Relaxed structures from a DFT study of an adlayer of atomic O on Sc/Si-terminated ScSi(010) (axes c < a < b)

They can include metastable forms and reference structures, such as a clean host or a free molecule. Learned potentials proposed many of the starting structures, and made any amorphous part.

A slab (O8Sc32Si32), relaxed in rev-vdW-DF2 with the first 32 atoms held:
72
Lattice="10.8048 0 0 -0.896 10.7675 0 0 0 22.5" pbc="T T F"
Sc 0.619 0.673 6
Sc 6.022 0.673 6
Sc 3.096 3.365 6
Sc 8.499 3.365 6
Sc 0.171 6.057 6
Sc 5.574 6.057 6
Sc 2.648 8.749 6
Sc 8.051 8.749 6
Si 3.321 0.673 6.562
Si 8.723 0.673 6.562
Si 0.395 3.365 6.562
Si 5.798 3.365 6.562
Si 2.873 6.057 6.562
Si 8.275 6.057 6.562
Si -0.053 8.749 6.562
Si 5.35 8.749 6.562
Si 4.559 2.019 8.182
Si 9.961 2.019 8.182
Si 1.634 4.711 8.182
Si 7.036 4.711 8.182
Si 4.111 7.403 8.182
Si 9.514 7.403 8.182
Si 1.186 10.095 8.182
Si 6.588 10.095 8.182
Sc 1.858 2.019 8.744
Sc 7.26 2.019 8.744
Sc 4.335 4.711 8.744
Sc 9.738 4.711 8.744
Sc 1.41 7.403 8.744
Sc 6.812 7.403 8.744
Sc 3.887 10.095 8.744
Sc 9.289 10.095 8.744
Sc 10.019 2.063 10.877
Sc 1.587 4.731 10.926
Sc 7.039 4.695 10.875
Sc 4.073 7.357 10.862
Sc 1.2 10.099 10.877
Sc 4.64 1.934 10.971
Sc 9.454 7.428 11.003
Sc 6.576 10.081 11.059
Si 4.308 4.643 11.3
Si 1.946 2.056 11.373
Si 6.767 7.39 11.38
Si 9.274 10.104 11.356
Si 7.353 2.029 11.726
Si 3.87 10.029 11.739
Si 9.728 4.761 11.816
Si 1.346 7.408 11.814
Si 0.658 0.724 12.747
Si 5.462 5.949 12.817
Si 3.203 3.4 12.925
Si 8.024 8.747 13.131
Si 2.594 8.796 13.346
Si 6.042 0.651 13.362
Si 8.547 3.396 13.363
Si -0.048 6.221 13.604
Sc 5.802 3.436 13.671
Sc 8.977 0.658 13.779
Sc 2.866 5.959 13.771
Sc 7.93 6.1 13.811
Sc 5.37 8.463 13.761
Sc -0.167 9.043 13.829
Sc 2.985 0.883 14.111
Sc 0.744 3.149 14.229
O 3.506 7.844 14.427
O 7.16 7.857 14.447
O 8.836 9.689 14.447
O 9.527 2.549 14.458
O 7.567 4.187 14.52
O 1.057 5.229 14.517
O 1.709 9.643 14.518
O 1.936 2.028 15.221

A slab (O8Sc32Si32), relaxed in rev-vdW-DF2 with the first 32 atoms held:
72
Lattice="10.8048 0 0 -0.896 10.7675 0 0 0 22.5" pbc="T T F"
Sc 0.619 0.673 6
Sc 6.022 0.673 6
Sc 3.096 3.365 6
Sc 8.499 3.365 6
Sc 0.171 6.057 6
Sc 5.574 6.057 6
Sc 2.648 8.749 6
Sc 8.051 8.749 6
Si 3.321 0.673 6.562
Si 8.723 0.673 6.562
Si 0.395 3.365 6.562
Si 5.798 3.365 6.562
Si 2.873 6.057 6.562
Si 8.275 6.057 6.562
Si -0.053 8.749 6.562
Si 5.35 8.749 6.562
Si 4.559 2.019 8.182
Si 9.961 2.019 8.182
Si 1.634 4.711 8.182
Si 7.036 4.711 8.182
Si 4.111 7.403 8.182
Si 9.514 7.403 8.182
Si 1.186 10.095 8.182
Si 6.588 10.095 8.182
Sc 1.858 2.019 8.744
Sc 7.26 2.019 8.744
Sc 4.335 4.711 8.744
Sc 9.738 4.711 8.744
Sc 1.41 7.403 8.744
Sc 6.812 7.403 8.744
Sc 3.887 10.095 8.744
Sc 9.289 10.095 8.744
Sc 9.991 1.992 10.859
Sc 7.007 4.738 10.859
Sc 4.071 7.44 10.915
Sc 1.226 10.058 10.915
Sc 4.584 2.028 11.062
Sc 1.61 4.702 11.062
Sc 9.507 7.378 11.062
Sc 6.595 10.12 11.062
Si 1.899 2.026 11.357
Si 4.295 4.704 11.356
Si 6.816 7.444 11.357
Si 9.286 10.054 11.356
Si 1.371 7.361 11.527
Si 3.926 10.137 11.527
Si 7.293 2.054 11.74
Si 9.705 4.676 11.74
Si 0.65 0.645 12.74
Si 5.543 6.085 12.74
Si 2.648 8.748 12.951
Si 3.096 3.366 13.146
Si 8.051 8.749 13.146
Si 5.99 0.638 13.337
Si 8.499 3.365 13.325
Si 0.203 6.092 13.337
Sc 8.962 0.615 13.788
Sc 0.473 3.132 13.788
Sc 5.72 3.599 13.788
Sc 8.036 6.115 13.788
Sc 3.006 0.539 14.133
Sc 3.188 6.193 14.135
Sc 5.242 8.424 14.133
Sc 0.057 9.075 14.135
O 2.249 2.456 14.422
O 3.944 4.275 14.422
O 7.215 7.829 14.422
O 8.887 9.668 14.422
O 9.428 2.51 14.468
O 7.569 4.22 14.468
O 4.157 7.362 15.279
O 1.142 10.137 15.279

A slab (O8Sc32Si32), relaxed in rev-vdW-DF2 with the first 32 atoms held:
72
Lattice="10.8048 0 0 -0.896 10.7675 0 0 0 22.5" pbc="T T F"
Sc 0.619 0.673 6
Sc 6.022 0.673 6
Sc 3.096 3.365 6
Sc 8.499 3.365 6
Sc 0.171 6.057 6
Sc 5.574 6.057 6
Sc 2.648 8.749 6
Sc 8.051 8.749 6
Si 3.321 0.673 6.562
Si 8.723 0.673 6.562
Si 0.395 3.365 6.562
Si 5.798 3.365 6.562
Si 2.873 6.057 6.562
Si 8.275 6.057 6.562
Si -0.053 8.749 6.562
Si 5.35 8.749 6.562
Si 4.559 2.019 8.182
Si 9.961 2.019 8.182
Si 1.634 4.711 8.182
Si 7.036 4.711 8.182
Si 4.111 7.403 8.182
Si 9.514 7.403 8.182
Si 1.186 10.095 8.182
Si 6.588 10.095 8.182
Sc 1.858 2.019 8.744
Sc 7.26 2.019 8.744
Sc 4.335 4.711 8.744
Sc 9.738 4.711 8.744
Sc 1.41 7.403 8.744
Sc 6.812 7.403 8.744
Sc 3.887 10.095 8.744
Sc 9.289 10.095 8.744
Sc 10.011 2.052 10.863
Sc 7.026 4.696 10.87
Sc 4.074 7.346 10.859
Sc 1.192 10.098 10.864
Sc 4.62 1.952 11.01
Sc 1.604 4.719 10.955
Sc 9.459 7.422 11.002
Sc 6.574 10.083 11.058
Si 4.304 4.64 11.313
Si 1.947 2.073 11.368
Si 6.769 7.391 11.377
Si 9.271 10.102 11.355
Si 7.344 2.026 11.705
Si 3.861 10.021 11.729
Si 9.724 4.752 11.809
Si 1.345 7.406 11.79
Si 0.652 0.714 12.742
Si 5.463 5.955 12.806
Si 3.195 3.379 13.093
Si 8.02 8.748 13.128
Si 8.504 3.402 13.349
Si 2.59 8.755 13.337
Si 6.052 0.635 13.365
Si -0.071 6.258 13.59
Sc 5.802 3.444 13.655
Sc 8.977 0.658 13.759
Sc 3.121 0.752 13.817
Sc 2.857 5.957 13.768
Sc 7.922 6.1 13.813
Sc 5.362 8.471 13.76
Sc -0.165 9.058 13.816
Sc 0.609 3.266 13.923
O 9.508 2.56 14.435
O 3.51 7.831 14.435
O 7.152 7.86 14.442
O 8.828 9.687 14.444
O 2.353 2.462 14.537
O 7.554 4.196 14.53
O 1.029 5.247 14.489
O 1.719 9.634 14.507

A slab (O11Sc32Si32), relaxed in rev-vdW-DF2 with the first 32 atoms held:
75
Lattice="10.8048 0 0 -0.896 10.7675 0 0 0 22.5" pbc="T T F"
Sc 0.619 0.673 6
Sc 6.022 0.673 6
Sc 3.096 3.365 6
Sc 8.499 3.365 6
Sc 0.171 6.057 6
Sc 5.574 6.057 6
Sc 2.648 8.749 6
Sc 8.051 8.749 6
Si 3.321 0.673 6.562
Si 8.723 0.673 6.562
Si 0.395 3.365 6.562
Si 5.798 3.365 6.562
Si 2.873 6.057 6.562
Si 8.275 6.057 6.562
Si -0.053 8.749 6.562
Si 5.35 8.749 6.562
Si 4.559 2.019 8.182
Si 9.961 2.019 8.182
Si 1.634 4.711 8.182
Si 7.036 4.711 8.182
Si 4.111 7.403 8.182
Si 9.514 7.403 8.182
Si 1.186 10.095 8.182
Si 6.588 10.095 8.182
Sc 1.858 2.019 8.744
Sc 7.26 2.019 8.744
Sc 4.335 4.711 8.744
Sc 9.738 4.711 8.744
Sc 1.41 7.403 8.744
Sc 6.812 7.403 8.744
Sc 3.887 10.095 8.744
Sc 9.289 10.095 8.744
Sc 10.021 2.023 10.927
Sc 7.024 4.764 10.937
Sc 1.192 10.021 10.861
Sc 3.967 7.373 10.954
Sc 4.616 1.986 11.081
Sc 1.59 4.632 11.057
Sc 9.374 7.361 11.066
Sc 6.568 10.116 11.075
Si 4.301 4.648 11.35
Si 1.913 1.925 11.361
Si 1.243 7.327 11.437
Si 6.679 7.407 11.373
Si 9.258 10.053 11.378
Si 3.897 10.093 11.485
Si 7.362 2.107 11.631
Si 9.873 4.885 12.35
Si 0.686 0.562 12.819
Si 5.371 6.092 12.833
Si 2.517 8.699 12.865
Si 3.033 3.351 13.139
Si 7.853 8.68 13.201
Si 6.115 0.628 13.362
Si 8.492 3.332 13.433
Sc -0.187 8.771 13.741
Sc 3.36 0.533 13.769
Sc 8.965 0.543 13.803
Sc 5.64 3.517 13.791
Sc 0.568 3 14.125
Sc 7.777 6.136 14.193
O 2.415 2.224 14.404
O 3.869 4.267 14.384
O 6.852 7.95 14.442
Sc 4.818 8.473 14.394
O 8.821 9.553 14.421
O 9.396 2.412 14.53
O 7.424 4.077 14.501
Sc 2.741 6.091 14.45
O 0.771 7.137 14.54
Si -0.179 5.795 14.623
O 4.24 10.525 14.565
O 0.935 4.71 15.167
O 9.287 6.106 15.457
O 3.829 7.252 15.464

A slab (O11Sc32Si32), relaxed in rev-vdW-DF2 with the first 32 atoms held:
75
Lattice="10.8048 0 0 -0.896 10.7675 0 0 0 22.5" pbc="T T F"
Sc 0.619 0.673 6
Sc 6.022 0.673 6
Sc 3.096 3.365 6
Sc 8.499 3.365 6
Sc 0.171 6.057 6
Sc 5.574 6.057 6
Sc 2.648 8.749 6
Sc 8.051 8.749 6
Si 3.321 0.673 6.562
Si 8.723 0.673 6.562
Si 0.395 3.365 6.562
Si 5.798 3.365 6.562
Si 2.873 6.057 6.562
Si 8.275 6.057 6.562
Si -0.053 8.749 6.562
Si 5.35 8.749 6.562
Si 4.559 2.019 8.182
Si 9.961 2.019 8.182
Si 1.634 4.711 8.182
Si 7.036 4.711 8.182
Si 4.111 7.403 8.182
Si 9.514 7.403 8.182
Si 1.186 10.095 8.182
Si 6.588 10.095 8.182
Sc 1.858 2.019 8.744
Sc 7.26 2.019 8.744
Sc 4.335 4.711 8.744
Sc 9.738 4.711 8.744
Sc 1.41 7.403 8.744
Sc 6.812 7.403 8.744
Sc 3.887 10.095 8.744
Sc 9.289 10.095 8.744
Sc 10.076 2.047 10.881
Sc 7.053 4.831 10.886
Sc 4.027 7.372 10.881
Sc 1.732 4.56 10.951
Sc 9.409 7.493 10.977
Sc 1.148 9.976 10.967
Sc 4.678 1.965 11.082
Sc 6.493 10.228 11.105
Si 1.974 1.912 11.359
Si 4.387 4.658 11.377
Si 6.724 7.524 11.384
Si 9.207 10.145 11.373
Si 1.333 7.232 11.529
Si 3.827 10.027 11.482
Si 7.396 2.182 11.577
Si 9.794 4.799 11.664
Si 0.654 0.629 12.807
Si 5.504 6.138 12.828
Si 2.55 8.555 13.01
Si 3.298 3.094 13.135
Si 7.868 8.981 13.139
Si 8.615 3.579 13.24
Si 5.938 0.753 13.297
Si 0.151 6.122 13.29
Sc 2.993 5.756 13.733
Sc 5.168 8.755 13.774
Sc 8.783 0.878 13.873
Sc 0.711 3.17 13.9
Sc 5.908 3.549 13.865
Sc 8.014 6.409 13.908
Sc -0.213 9.097 14.306
Sc 3.091 0.213 14.351
O 6.873 1.692 14.417
O 2.427 2.219 14.399
O 9.57 2.734 14.353
O 4.044 4.121 14.404
O 7.722 4.439 14.393
O 1.072 5.206 14.38
O 10.003 7.009 14.354
O 7 8.052 14.422
O 8.679 9.877 14.446
O 4.271 10.519 14.491
O 1.01 9.983 15.452

A slab (O11Sc32Si32), relaxed in rev-vdW-DF2 with the first 32 atoms held:
75
Lattice="10.8048 0 0 -0.896 10.7675 0 0 0 22.5" pbc="T T F"
Sc 0.619 0.673 6
Sc 6.022 0.673 6
Sc 3.096 3.365 6
Sc 8.499 3.365 6
Sc 0.171 6.057 6
Sc 5.574 6.057 6
Sc 2.648 8.749 6
Sc 8.051 8.749 6
Si 3.321 0.673 6.562
Si 8.723 0.673 6.562
Si 0.395 3.365 6.562
Si 5.798 3.365 6.562
Si 2.873 6.057 6.562
Si 8.275 6.057 6.562
Si -0.053 8.749 6.562
Si 5.35 8.749 6.562
Si 4.559 2.019 8.182
Si 9.961 2.019 8.182
Si 1.634 4.711 8.182
Si 7.036 4.711 8.182
Si 4.111 7.403 8.182
Si 9.514 7.403 8.182
Si 1.186 10.095 8.182
Si 6.588 10.095 8.182
Sc 1.858 2.019 8.744
Sc 7.26 2.019 8.744
Sc 4.335 4.711 8.744
Sc 9.738 4.711 8.744
Sc 1.41 7.403 8.744
Sc 6.812 7.403 8.744
Sc 3.887 10.095 8.744
Sc 9.289 10.095 8.744
Sc 10.044 2.021 10.906
Sc 7.038 4.799 10.857
Sc 4.052 7.325 10.944
Sc 9.4 7.473 10.932
Sc 1.156 10.003 10.94
Sc 1.688 4.613 10.953
Sc 4.648 1.924 11.086
Sc 6.478 10.195 11.102
Si 9.178 10.123 11.348
Si 4.35 4.604 11.426
Si 6.77 7.529 11.426
Si 1.929 1.965 11.494
Si 1.29 7.298 11.46
Si 3.811 10.01 11.452
Si 7.357 2.147 11.57
Si 9.751 4.745 11.562
Si 5.612 6.025 12.795
Si 0.619 0.45 12.867
Si 2.604 8.52 12.921
Si 0.281 5.926 13.114
Si 8.815 3.416 13.238
Si 7.928 8.917 13.204
Si 5.989 0.487 13.375
Si 3.55 2.665 13.381
Sc 8.766 0.812 13.76
Sc 6.089 3.431 13.859
O 1.377 4.902 13.888
Sc 8.143 6.328 13.899
Sc 0.785 2.857 13.978
Sc -0.087 8.711 14.023
Sc 3.374 5.765 14.215
O 7.869 4.333 14.315
O 10.202 6.661 14.335
O 6.844 1.548 14.442
Sc 5.071 8.332 14.376
O 9.676 2.622 14.498
O 4.166 3.853 14.475
Sc 2.169 10.665 14.542
O 2.543 1.951 14.584
O 7.147 7.959 14.554
O 4.284 10.323 14.582
O 4.07 7.076 15.397
O 0.866 9.618 15.412

A slab (O11Sc32Si32), relaxed in rev-vdW-DF2 with the first 32 atoms held:
75
Lattice="10.8048 0 0 -0.896 10.7675 0 0 0 22.5" pbc="T T F"
Sc 0.619 0.673 6
Sc 6.022 0.673 6
Sc 3.096 3.365 6
Sc 8.499 3.365 6
Sc 0.171 6.057 6
Sc 5.574 6.057 6
Sc 2.648 8.749 6
Sc 8.051 8.749 6
Si 3.321 0.673 6.562
Si 8.723 0.673 6.562
Si 0.395 3.365 6.562
Si 5.798 3.365 6.562
Si 2.873 6.057 6.562
Si 8.275 6.057 6.562
Si -0.053 8.749 6.562
Si 5.35 8.749 6.562
Si 4.559 2.019 8.182
Si 9.961 2.019 8.182
Si 1.634 4.711 8.182
Si 7.036 4.711 8.182
Si 4.111 7.403 8.182
Si 9.514 7.403 8.182
Si 1.186 10.095 8.182
Si 6.588 10.095 8.182
Sc 1.858 2.019 8.744
Sc 7.26 2.019 8.744
Sc 4.335 4.711 8.744
Sc 9.738 4.711 8.744
Sc 1.41 7.403 8.744
Sc 6.812 7.403 8.744
Sc 3.887 10.095 8.744
Sc 9.289 10.095 8.744
Sc 10.031 2.036 10.856
Sc 7.068 4.783 10.896
Sc 1.719 4.619 10.973
Sc 4.046 7.37 10.953
Sc 9.449 7.46 10.963
Sc 1.11 10.03 10.975
Sc 4.646 1.941 11.104
Sc 6.474 10.21 11.101
Si 1.923 1.959 11.375
Si 4.384 4.614 11.381
Si 1.352 7.305 11.419
Si 6.797 7.484 11.418
Si 9.175 10.107 11.445
Si 3.801 10.026 11.461
Si 7.36 2.155 11.556
Si 9.789 4.744 11.595
Si 0.545 0.732 12.84
Si 5.495 6.075 12.809
Si 2.486 8.634 12.937
Si 0.259 6.092 13.134
Si 3.294 3.121 13.18
Si 8.755 3.467 13.261
Si 7.522 9.041 13.273
Si 5.876 0.645 13.361
Sc 8.713 0.864 13.802
Sc 0.688 3.304 13.81
Sc 5.981 3.471 13.866
Sc 7.96 6.283 13.861
O 9.919 7.093 13.885
Sc -0.323 9.179 14.214
Sc 3.147 5.872 14.287
Sc 2.994 0.27 14.365
O 2.344 2.285 14.415
O 7.807 4.345 14.435
O 1.048 5.326 14.411
Sc 4.804 8.442 14.432
O 6.835 1.599 14.45
O 4.123 4.046 14.451
O 6.896 7.943 14.459
O 8.537 9.809 14.467
O 4.162 10.484 14.559
O 0.914 9.985 15.404
O 3.922 7.137 15.471

A slab (O14Sc32Si32), relaxed in rev-vdW-DF2 with the first 32 atoms held:
78
Lattice="10.8048 0 0 -0.896 10.7675 0 0 0 22.5" pbc="T T F"
Sc 0.619 0.673 6
Sc 6.022 0.673 6
Sc 3.096 3.365 6
Sc 8.499 3.365 6
Sc 0.171 6.057 6
Sc 5.574 6.057 6
Sc 2.648 8.749 6
Sc 8.051 8.749 6
Si 3.321 0.673 6.562
Si 8.723 0.673 6.562
Si 0.395 3.365 6.562
Si 5.798 3.365 6.562
Si 2.873 6.057 6.562
Si 8.275 6.057 6.562
Si -0.053 8.749 6.562
Si 5.35 8.749 6.562
Si 4.559 2.019 8.182
Si 9.961 2.019 8.182
Si 1.634 4.711 8.182
Si 7.036 4.711 8.182
Si 4.111 7.403 8.182
Si 9.514 7.403 8.182
Si 1.186 10.095 8.182
Si 6.588 10.095 8.182
Sc 1.858 2.019 8.744
Sc 7.26 2.019 8.744
Sc 4.335 4.711 8.744
Sc 9.738 4.711 8.744
Sc 1.41 7.403 8.744
Sc 6.812 7.403 8.744
Sc 3.887 10.095 8.744
Sc 9.289 10.095 8.744
Sc 9.993 2.055 10.904
Sc 7.069 4.715 10.998
Sc 4.096 7.388 11.005
Sc 1.172 10.119 10.993
Sc 4.574 2.013 11.079
Sc 1.679 4.733 11.116
Sc 9.518 7.411 11.241
Sc 6.551 10.086 11.304
Si 1.87 2.039 11.418
Si 7.317 2.001 11.429
Si 4.385 4.679 11.423
Si 9.765 4.724 11.397
Si 1.385 7.444 11.393
Si 6.784 7.417 11.418
Si 3.873 10.085 11.437
Si 9.235 10.166 11.41
Si 0.615 0.688 12.889
Si 8.556 3.377 12.894
Si 5.596 6.039 12.905
Si 2.616 8.734 12.907
O 1.598 4.877 13.331
O 4.678 1.932 13.438
Si 3.432 3.179 13.432
Si 0.312 6.066 13.414
O 9.306 7.628 13.419
Si 5.987 0.636 13.502
Si 7.972 8.758 13.534
Sc 0.396 3.274 13.848
Sc 8.786 0.774 13.852
Sc 8.1 5.911 14.348
Sc 3.104 0.36 14.412
O 2.287 2.424 14.408
O 10.119 5.125 14.392
Sc 3.116 6.202 14.363
Sc 0.044 9.013 14.389
Sc 6.189 3.565 14.459
O 4.118 4.259 14.506
O 1.034 7.112 14.493
Sc 5.063 8.476 14.469
O 6.974 1.539 14.566
O 7.063 7.833 14.614
O 8.777 9.84 14.587
O 4.244 10.444 14.605
O 7.191 4.728 15.527
O 4.044 7.331 15.548
O 1.087 10.122 15.525

A slab (O14Sc32Si32), relaxed in rev-vdW-DF2 with the first 32 atoms held:
78
Lattice="10.8048 0 0 -0.896 10.7675 0 0 0 22.5" pbc="T T F"
Sc 0.619 0.673 6
Sc 6.022 0.673 6
Sc 3.096 3.365 6
Sc 8.499 3.365 6
Sc 0.171 6.057 6
Sc 5.574 6.057 6
Sc 2.648 8.749 6
Sc 8.051 8.749 6
Si 3.321 0.673 6.562
Si 8.723 0.673 6.562
Si 0.395 3.365 6.562
Si 5.798 3.365 6.562
Si 2.873 6.057 6.562
Si 8.275 6.057 6.562
Si -0.053 8.749 6.562
Si 5.35 8.749 6.562
Si 4.559 2.019 8.182
Si 9.961 2.019 8.182
Si 1.634 4.711 8.182
Si 7.036 4.711 8.182
Si 4.111 7.403 8.182
Si 9.514 7.403 8.182
Si 1.186 10.095 8.182
Si 6.588 10.095 8.182
Sc 1.858 2.019 8.744
Sc 7.26 2.019 8.744
Sc 4.335 4.711 8.744
Sc 9.738 4.711 8.744
Sc 1.41 7.403 8.744
Sc 6.812 7.403 8.744
Sc 3.887 10.095 8.744
Sc 9.289 10.095 8.744
Sc 10.017 2.097 10.979
Sc 7.052 4.745 10.984
Sc 4.049 7.348 10.977
Sc 1.178 10.056 10.961
Sc 4.628 1.974 11.101
Sc 1.647 4.658 11.346
Sc 9.453 7.481 11.267
Si 1.917 1.963 11.444
Si 4.357 4.659 11.423
Si 9.739 4.797 11.393
Si 1.345 7.356 11.415
Si 6.716 7.457 11.396
Si 3.872 10.028 11.432
Sc 6.552 10.162 11.374
Si 9.23 10.2 11.354
Si 7.359 2.078 11.45
Si 0.638 0.585 12.87
Si 8.616 3.475 12.943
Si 5.555 6.05 12.884
Si 2.578 8.678 12.887
O 4.791 1.924 13.377
O 9.203 7.786 13.361
Si 3.519 3.101 13.488
Si 6.128 0.684 13.61
O 1.414 4.722 13.573
Si 7.932 8.975 13.6
Si 0.075 5.828 13.705
Sc 7.978 6.113 14.22
Sc 0.561 2.876 14.278
Sc 3.008 6.171 14.344
Sc 3.184 0.245 14.436
Sc 5.01 8.46 14.442
Sc 9.005 1.059 14.539
O 2.518 2.263 14.543
O 4.151 4.256 14.508
Sc 0.033 8.938 14.458
Sc 6.245 3.661 14.553
O 0.897 6.992 14.596
O 7.021 7.985 14.636
O 4.326 10.46 14.647
O 6.983 1.652 14.715
O 8.846 9.893 14.694
O 10.156 2.157 15.533
O 7.229 4.919 15.507
O 3.98 7.287 15.499
O 1.15 10.02 15.536

A slab (O14Sc32Si32), relaxed in rev-vdW-DF2 with the first 32 atoms held:
78
Lattice="10.8048 0 0 -0.896 10.7675 0 0 0 22.5" pbc="T T F"
Sc 0.619 0.673 6
Sc 6.022 0.673 6
Sc 3.096 3.365 6
Sc 8.499 3.365 6
Sc 0.171 6.057 6
Sc 5.574 6.057 6
Sc 2.648 8.749 6
Sc 8.051 8.749 6
Si 3.321 0.673 6.562
Si 8.723 0.673 6.562
Si 0.395 3.365 6.562
Si 5.798 3.365 6.562
Si 2.873 6.057 6.562
Si 8.275 6.057 6.562
Si -0.053 8.749 6.562
Si 5.35 8.749 6.562
Si 4.559 2.019 8.182
Si 9.961 2.019 8.182
Si 1.634 4.711 8.182
Si 7.036 4.711 8.182
Si 4.111 7.403 8.182
Si 9.514 7.403 8.182
Si 1.186 10.095 8.182
Si 6.588 10.095 8.182
Sc 1.858 2.019 8.744
Sc 7.26 2.019 8.744
Sc 4.335 4.711 8.744
Sc 9.738 4.711 8.744
Sc 1.41 7.403 8.744
Sc 6.812 7.403 8.744
Sc 3.887 10.095 8.744
Sc 9.289 10.095 8.744
Sc 10.089 2.113 10.899
Sc 7.029 4.803 10.874
Sc 1.15 9.995 10.932
Sc 4.69 1.907 11
Sc 1.683 4.63 10.961
Sc 3.975 7.269 10.951
Sc 9.361 7.537 10.964
Si 6.612 7.513 11.332
Sc 6.446 10.193 11.268
Si 9.123 10.267 11.31
Si 4.355 4.554 11.441
Si 3.814 9.947 11.448
Si 1.965 1.956 11.476
Si 1.263 7.303 11.486
Si 7.434 2.147 11.606
Si 9.741 4.809 11.615
Si 0.664 0.465 12.828
Si 5.585 6.027 12.804
Si 2.548 8.568 12.947
O 8.962 7.936 12.975
Si 8.761 3.451 13.217
Si 0.277 5.974 13.218
O 4.738 1.717 13.299
Si 3.406 2.765 13.442
Si 7.651 8.969 13.376
Si 5.999 0.45 13.571
O 1.397 4.871 13.84
Sc 8.865 0.814 13.908
Sc 0.707 2.87 13.933
Sc 6.068 3.422 13.893
Sc 8.158 6.287 13.964
Sc 3.319 5.779 14.205
O 7.836 4.321 14.368
Sc -0.322 8.812 14.351
O 6.932 1.519 14.513
O 9.627 2.655 14.488
O 4.128 3.897 14.479
O -0.503 6.608 14.545
O 6.956 7.867 14.52
Sc 4.897 8.316 14.46
O 2.455 2.009 14.623
O 8.606 9.809 14.586
Sc 2.118 10.701 14.609
O 4.245 10.316 14.728
O 3.955 7.03 15.474
O 0.869 9.692 15.565

A slab (O14Sc32Si32), relaxed in rev-vdW-DF2 with the first 32 atoms held:
78
Lattice="10.8048 0 0 -0.896 10.7675 0 0 0 22.5" pbc="T T F"
Sc 0.619 0.673 6
Sc 6.022 0.673 6
Sc 3.096 3.365 6
Sc 8.499 3.365 6
Sc 0.171 6.057 6
Sc 5.574 6.057 6
Sc 2.648 8.749 6
Sc 8.051 8.749 6
Si 3.321 0.673 6.562
Si 8.723 0.673 6.562
Si 0.395 3.365 6.562
Si 5.798 3.365 6.562
Si 2.873 6.057 6.562
Si 8.275 6.057 6.562
Si -0.053 8.749 6.562
Si 5.35 8.749 6.562
Si 4.559 2.019 8.182
Si 9.961 2.019 8.182
Si 1.634 4.711 8.182
Si 7.036 4.711 8.182
Si 4.111 7.403 8.182
Si 9.514 7.403 8.182
Si 1.186 10.095 8.182
Si 6.588 10.095 8.182
Sc 1.858 2.019 8.744
Sc 7.26 2.019 8.744
Sc 4.335 4.711 8.744
Sc 9.738 4.711 8.744
Sc 1.41 7.403 8.744
Sc 6.812 7.403 8.744
Sc 3.887 10.095 8.744
Sc 9.289 10.095 8.744
Sc 9.983 2.045 10.983
Sc 7.047 4.711 10.986
Sc 4.085 7.377 10.983
Sc 1.184 10.082 10.986
Sc 4.579 2 11.2
Sc 1.655 4.691 11.237
Sc 9.501 7.413 11.287
Sc 6.598 10.084 11.3
Si 1.891 1.996 11.414
Si 7.276 2.023 11.446
Si 4.359 4.678 11.415
Si 9.734 4.733 11.389
Si 1.387 7.403 11.388
Si 6.756 7.414 11.395
Si 3.883 10.077 11.445
Si 9.272 10.148 11.396
Si 0.643 0.656 12.885
Si 8.557 3.391 12.891
Si 5.592 6.034 12.885
Si 2.626 8.687 12.891
O 1.55 4.785 13.41
O 9.279 7.615 13.404
Si 6.204 0.503 13.478
Si 3.499 2.991 13.459
Si 0.29 5.943 13.477
Si 7.99 8.802 13.56
Sc 0.374 3.106 14.335
Sc 3.126 6.097 14.331
Sc 3.166 0.279 14.435
Sc 6.175 3.547 14.433
Sc 8.077 5.919 14.403
Sc 0.065 8.954 14.399
Sc 8.998 0.999 14.465
O 2.37 2.285 14.501
O 4.109 4.176 14.499
O 10.046 5.116 14.468
O 1.028 7.059 14.464
Sc 5.044 8.445 14.468
O 6.941 1.575 14.592
O 7.054 7.868 14.613
O 8.844 9.812 14.611
O 4.301 10.448 14.593
O 10.078 2.122 15.509
O 7.108 4.746 15.524
O 4.013 7.275 15.508
O 1.153 10.015 15.523

A slab (O16Sc32Si32), relaxed in rev-vdW-DF2 with the first 32 atoms held:
80
Lattice="10.8048 0 0 -0.896 10.7675 0 0 0 22.5" pbc="T T F"
Sc 0.619 0.673 6
Sc 6.022 0.673 6
Sc 3.096 3.365 6
Sc 8.499 3.365 6
Sc 0.171 6.057 6
Sc 5.574 6.057 6
Sc 2.648 8.749 6
Sc 8.051 8.749 6
Si 3.321 0.673 6.562
Si 8.723 0.673 6.562
Si 0.395 3.365 6.562
Si 5.798 3.365 6.562
Si 2.873 6.057 6.562
Si 8.275 6.057 6.562
Si -0.053 8.749 6.562
Si 5.35 8.749 6.562
Si 4.559 2.019 8.182
Si 9.961 2.019 8.182
Si 1.634 4.711 8.182
Si 7.036 4.711 8.182
Si 4.111 7.403 8.182
Si 9.514 7.403 8.182
Si 1.186 10.095 8.182
Si 6.588 10.095 8.182
Sc 1.858 2.019 8.744
Sc 7.26 2.019 8.744
Sc 4.335 4.711 8.744
Sc 9.738 4.711 8.744
Sc 1.41 7.403 8.744
Sc 6.812 7.403 8.744
Sc 3.887 10.095 8.744
Sc 9.289 10.095 8.744
Sc 9.954 2.018 10.991
Sc 7.029 4.71 10.991
Sc 4.104 7.402 10.991
Sc 1.178 10.093 10.991
Sc 4.568 2.003 11.268
Sc 1.643 4.695 11.268
Sc 9.522 7.387 11.269
Sc 6.597 10.079 11.268
Si 1.846 2.014 11.414
Si 7.257 2.023 11.412
Si 4.332 4.714 11.412
Si 9.726 4.706 11.414
Si 1.407 7.406 11.413
Si 6.8 7.398 11.414
Si 3.875 10.09 11.414
Si 9.286 10.098 11.412
Si 0.612 0.672 12.888
Si 8.492 3.363 12.888
Si 5.566 6.056 12.888
Si 2.641 8.747 12.888
O 4.468 2.088 13.444
O 1.543 4.779 13.444
O 9.421 7.472 13.444
O 6.496 10.164 13.444
Si 6.103 0.58 13.514
Si 3.179 3.272 13.514
Si 0.255 5.962 13.514
Si 8.133 8.656 13.514
Sc 3.103 0.439 14.419
Sc 8.922 0.892 14.409
Sc 0.178 3.131 14.419
Sc 5.998 3.585 14.409
Sc 8.059 5.823 14.419
Sc 3.073 6.277 14.409
Sc 5.133 8.515 14.419
Sc 0.147 8.968 14.409
O 6.888 1.658 14.529
O 2.174 2.404 14.536
O 3.963 4.349 14.529
O 10.054 5.096 14.537
O 1.038 7.041 14.529
O 7.128 7.789 14.537
O 8.917 9.733 14.53
O 4.202 10.48 14.537
O 9.942 2.018 15.523
O 7.017 4.71 15.523
O 4.092 7.402 15.523
O 1.166 10.094 15.523
